Relaxed structures: Immm Nb3B4(001) on Fm-3m PtIn2(111)

5 cells of Nb3B4(001) on 3 of PtIn2(111), with [110] along [10-1]; the film is strained by +4.3% and −1.9% in the plane and −0.3% along its normal. The learned potential PET-MAD placed the film on the substrate, for up to three pairs of terminations. DFT then relaxed up to 6 Å on each side of the interface, with the rest of the substrate held and the rest of the film rigid, and the same atoms of each slab alone.

The interface (40 B, 24 In, 30 Nb and 12 Pt atoms), relaxed in r2SCAN+rVV10:
106
Lattice="4.5161 0 0 -2.2581 11.7332 0 0 0 40.32" pbc="T T F"
In 0.005 2.608 6.725
In 2.264 6.519 6.725
In 0.005 10.43 6.725
Pt 0.005 0 7.561
Pt 2.264 3.911 7.561
Pt 0.005 7.822 7.561
In 2.263 1.305 8.486
In 0.005 5.216 8.486
In 2.263 9.127 8.486
In 0.003 0.002 10.327
In 2.261 3.913 10.327
In 0.003 7.824 10.327
Pt 2.258 1.304 11.243
Pt 0 5.215 11.243
Pt 2.258 9.126 11.243
In 0 2.607 12.165
In 2.258 6.519 12.165
In 0 10.43 12.165
In 2.258 1.304 14.008
In 0 5.215 14.008
In 2.258 9.126 14.008
Pt 0.057 2.592 14.902
Pt 2.209 6.542 14.911
Pt -0.032 10.432 14.963
In 2.366 3.944 15.801
In 2.195 11.731 15.829
In -0.047 7.826 15.956
In 0.416 2.535 17.59
In 2.218 6.485 17.654
In -0.233 10.465 17.683
Pt 2.612 3.851 18.572
Pt -0.225 7.742 18.794
In 1.915 9.202 19.171
In 3.074 1.399 19.379
In 0.371 5.049 19.365
Pt -1.369 11.585 19.893
Nb 0.947 2.169 21.476
Nb 3.102 4.407 21.475
Nb 0.925 6.901 21.467
Nb -1.203 9.136 21.546
Nb 0.937 11.392 21.567
B 0.895 4.478 22.248
B 3.194 2.12 22.258
B 3.197 6.788 22.266
B 0.999 9.139 22.312
B -1.311 11.497 22.284
B 2.054 5.642 23.145
B 2.058 0.949 23.15
B -0.205 3.297 23.155
B -0.161 7.953 23.209
B 2.107 10.303 23.2
Nb 4.325 0.941 24.087
Nb 2.062 3.29 24.09
Nb -0.191 5.625 24.085
Nb 2.091 7.965 24.107
Nb -0.168 10.311 24.122
B 2.074 0.942 24.985
B -0.194 3.283 24.979
B 2.068 5.625 24.981
B -0.175 7.962 25
B 2.088 10.32 25.002
B 3.201 2.11 25.952
B 0.944 4.452 25.954
B 3.207 6.793 25.961
B 0.954 9.142 25.971
B -1.31 11.498 25.962
Nb 0.947 2.106 26.69
Nb 3.206 4.453 26.69
Nb 0.947 6.799 26.69
Nb -1.311 9.146 26.69
Nb 0.948 11.493 26.69
Nb 3.205 2.106 28.512
Nb 0.947 4.453 28.512
Nb 3.205 6.799 28.512
Nb 0.947 9.146 28.512
Nb -1.311 11.493 28.512
B 0.946 2.105 29.24
B 3.204 4.452 29.24
B 0.946 6.799 29.24
B -1.312 9.145 29.24
B 0.946 11.492 29.24
B 4.333 0.931 30.198
B 2.075 3.278 30.198
B -0.183 5.624 30.198
B 2.075 7.971 30.198
B -0.183 10.318 30.198
Nb 2.075 0.93 31.095
Nb -0.183 3.276 31.095
Nb 2.075 5.623 31.095
Nb -0.183 7.969 31.095
Nb 2.075 10.316 31.095
B 4.333 0.931 31.984
B 2.075 3.277 31.984
B -0.183 5.624 31.984
B 2.075 7.971 31.984
B -0.183 10.317 31.984
B 0.945 2.1 32.938
B 3.203 4.446 32.938
B 0.945 6.793 32.938
B -1.313 9.14 32.938
B 0.945 11.486 32.938
Nb 3.203 2.102 33.626
Nb 0.945 4.449 33.626
Nb 3.203 6.795 33.626
Nb 0.945 9.142 33.626
Nb -1.313 11.489 33.626

The strained slab of Immm Nb3B4(001) alone (40 B and 30 Nb atoms), relaxed in r2SCAN+rVV10:
70
Lattice="4.5161 0 0 -2.2581 11.7332 0 0 0 25.6" pbc="T T F"
Nb 0.98 2.09 6.767
Nb 3.238 4.437 6.767
Nb 0.98 6.784 6.767
Nb -1.278 9.13 6.767
Nb 0.98 11.477 6.767
B 3.238 2.09 7.434
B 0.981 4.437 7.434
B -1.278 6.784 7.434
B 0.98 9.13 7.434
B -1.278 11.477 7.434
B 2.11 0.917 8.367
B -0.149 3.264 8.367
B 2.11 5.61 8.367
B -0.149 7.957 8.367
B 2.11 10.304 8.367
Nb -0.148 0.917 9.302
Nb 2.11 3.264 9.302
Nb -0.148 5.611 9.302
Nb 2.11 7.957 9.302
Nb -0.148 10.304 9.302
B 2.11 0.917 10.19
B -0.148 3.264 10.19
B 2.11 5.61 10.19
B -0.148 7.957 10.19
B 2.11 10.304 10.19
B 3.239 2.091 11.158
B 0.981 4.437 11.158
B -1.278 6.784 11.158
B 0.981 9.13 11.158
B -1.278 11.477 11.158
Nb 0.981 2.091 11.889
Nb 3.239 4.437 11.889
Nb 0.981 6.784 11.889
Nb -1.277 9.13 11.889
Nb 0.981 11.477 11.889
Nb 3.238 2.091 13.711
Nb 0.98 4.437 13.711
Nb -1.278 6.784 13.711
Nb 0.98 9.13 13.711
Nb -1.278 11.477 13.711
B 0.979 2.09 14.439
B 3.237 4.436 14.439
B 0.979 6.783 14.439
B -1.279 9.13 14.439
B 0.979 11.476 14.439
B -0.15 0.916 15.397
B 2.108 3.262 15.397
B -0.15 5.609 15.397
B 2.108 7.955 15.397
B -0.15 10.302 15.397
Nb 2.109 0.914 16.294
Nb -0.149 3.261 16.294
Nb 2.109 5.607 16.294
Nb -0.15 7.954 16.294
Nb 2.109 10.301 16.294
B -0.15 0.915 17.184
B 2.108 3.262 17.184
B -0.15 5.608 17.184
B 2.108 7.955 17.184
B -0.15 10.302 17.184
B 0.978 2.084 18.137
B 3.236 4.431 18.137
B 0.978 6.777 18.137
B -1.28 9.124 18.137
B 0.978 11.471 18.137
Nb 3.236 2.087 18.825
Nb 0.978 4.433 18.825
Nb -1.28 6.78 18.825
Nb 0.978 9.127 18.825
Nb -1.28 11.473 18.825
